Relaxed crystal structures

PtS2 (P-3m1), relaxed in r2SCANh:
{"group": "P-3m1", "cell": {"a": 3.531, "c": 5.738}, "sites": [["Pt", "1a", 0, 0, 0], ["S", "2d", "1/3", "2/3", 0.2148]]}

Tl2Pt5S6 (P21/c), relaxed in r2SCAN:
{"group": "P2_1/c", "cell": {"a": 7.013, "b": 7.011, "c": 12.404, "beta": 116.4}, "sites": [["Tl", "4e", 0.3375, 0.2098, 0.4548], ["Pt", "2a", 0, 0, 0], ["Pt", "4e", 0.0007, 0.5731, 0.7674], ["Pt", "4e", 0.4997, 0.1868, 0.2551], ["S", "4e", 0.1545, 0.6572, 0.388], ["S", "4e", 0.2559, 0.0602, 0.6645], ["S", "4e", 0.2575, 0.5663, 0.6932]]}

PtAsS (Pca21), relaxed in r2SCAN:
{"group": "Pca2_1", "cell": {"a": 5.906, "b": 5.904, "c": 6.187}, "sites": [["Pt", "4a", 0.0044, 0.2479, 0], ["As", "4a", 0.112, 0.1352, 0.379], ["S", "4a", 0.1162, 0.6365, 0.0866]]}
